Crystal record: Pd5PtAg2 (Immm)

Pd5PtAg2 was derived from Pd3Ag (Cmmm; itself a constructed crystal) by replacing 16.7% of the Pd by Pt in an ordered pattern.

r2SCAN: meta-GGA DFT, gave the structure
PBEsol: plane-wave DFT, relaxed for itself
PET-MAD-S 1.6: machine-learned potential, relaxed for itself

Computing times, on virtual CPUs of a shared AMD EPYC server
Method | k-points | One run
r2SCAN | 10×10×10 | 2.4 min on 1 CPU
PBEsol | 10×10×10 | 84 s on 1 CPU
r2SCAN+D3(BJ)-ATM | 10×10×10 | 96 s on 1 CPU
PET-MAD-S 1.6 | n/a | under 1 s on 1 CPU
One run is the wall time to compute the 8-atom cell from scratch, at fixed geometry with those k-points, plus any analysis of its bands, orbitals and charges, which differs between methods.

The density of states is a broadened average over interpolated bands, and can be 20% or more from the value at the Fermi level itself.

data_Pd5PtAg2
_symmetry_space_group_name_H-M 'Immm'
_symmetry_Int_Tables_number 71
_cell_length_a 5.541
_cell_length_b 5.582
_cell_length_c 7.978
_cell_angle_alpha 90
_cell_angle_beta 90
_cell_angle_gamma 90
loop_
_atom_site_label
_atom_site_fract_x
_atom_site_fract_y
_atom_site_fract_z
Pt1 0 0 0
Pd1 0.5 0 0
Pd2 0.25 0.25 0.25
Ag1 0 0.5 0
Ag2 0 0 0.5

Property | r2SCAN | PBEsol | PET-MAD-S 1.6
Formation energy (eV/atom) | −0.059 | −0.038 | −0.050
Volume per atom (Å³) | 15.42 | 15.02 | 15.46
Bulk modulus (GPa) | n/a | 192 | 160
Density of states within 0.4 eV of E_F (states/eV per atom) | 0.97 | 1.04 | n/a
Shear modulus (GPa) | n/a | 66 | 51
Debye temperature from elasticity (K) | n/a | 305 | 270

It has no band gap in r2SCAN, and the states at the Fermi level are mainly Pd d.

At 0 K, r2SCAN finds no imaginary vibration at the zone centre. Its r2SCAN energy of mixing from Pd3Ag and Pt3Ag in the Cmmm structure is −17 meV/atom.